Crystal record: Na4Mg2SeS3 (P1)

This crystal was modelled from Na2MgSe2 (P-4m2; itself a randomly generated crystal) by replacing 75% of the Se by S in an ordered pattern, then rearranging the S and Se atoms into a pattern of space group P1.

Method
VASP relaxed the cell in r2SCAN, with PBE PAW potentials (Na_pv, Mg, S, Se), a 450 eV cutoff, Gaussian smearing of 0.02 eV. That geometry also served for the hybrid HSE06@PBE (GPAW).

Computing times, on virtual CPUs of a shared Intel Xeon server
Method | k-points | One run
r2SCAN (VASP) | 3×3×3 | not given
r2SCAN (GPAW) | 3×3×3 | 22 min on 8 CPUs
LAK (VASP) | 3×3×3 | not given
HSE06@PBE (GPAW) | 2×2×2 | 3.8 min on 6 CPUs
One run is the wall time to compute the 20-atom cell from scratch, at fixed geometry with those k-points, plus any analysis of its bands, orbitals and charges, which differs between methods.

The formation energy's elemental references include the S8 molecule.

Structure
The crystal is triclinic (P1). Its primitive cell in fractional coordinates:
a, b, c = 7.815, 7.818, 8.877 Å; α, β, γ = 89.92°, 89.94°, 69.13°
Na 0.0117 0.9869 0.9887
Na 0.5049 0.5038 0.5003
Na 0.515 0.4896 0.0022
Na 0.0284 0.9742 0.5117
Na 0.2671 0.2421 0.9983
Na 0.762 0.7369 0.5008
Na 0.7663 0.7374 0.9989
Na 0.2632 0.2381 0.5006
Mg 0.0114 0.4949 0.2495
Mg 0.5139 0.9876 0.7552
Mg 0.0128 0.487 0.7503
Mg 0.5218 0.9861 0.2444
S 0.661 0.6369 0.249
S 0.1625 0.1343 0.7515
S 0.6587 0.6352 0.7515
S 0.6205 0.0922 0.9982
S 0.1159 0.5908 0.5013
S 0.1184 0.5935 0.9981
Se 0.1527 0.1243 0.2482
Se 0.6296 0.1031 0.5013

Stability
At 0 K, the machine-learned potential SevenNet-l3i5 finds no imaginary vibration at the zone centre.

Properties
Method | Band gap (eV) | Formation energy (eV/atom) | Volume per atom (Å³) | Harmonic-mean electron mass (m_e)
r2SCAN | 3.15 | −1.320 | 25.34 | 0.305
HSE06@PBE | 3.51 | n/a | n/a | n/a

In r2SCAN the gap is nearly direct in this ordered cell; the valence edge is mainly Se p and S p; the conduction edge is mainly S s and Mg s.